Relaxed surfaces of CuGa3P2Se2 (P-4m2)

Miller indices refer to the conventional cell with roughly a = 3.9 Å, c = 11.2 Å. A slab's termination, or an adsorbate's site, needn't be the most stable one. Unless it was free, the lattice is the bulk crystal's, which may come from another functional.

A (001) slab (CuGa3P2Se2), relaxed in r2SCAN with the first 4 atoms held:
8
Lattice="3.8837 0 0 0 3.8837 0 0 0 23.8843" pbc="T T F"
Ga 1.942 1.942 9.943
P 0 1.942 11.285
Ga 0 0 12.641
P 1.942 0 13.998
Cu 0 0 7.305
Se 1.942 0 8.362
Ga 1.942 1.942 15.411
Se 0 1.942 16.798
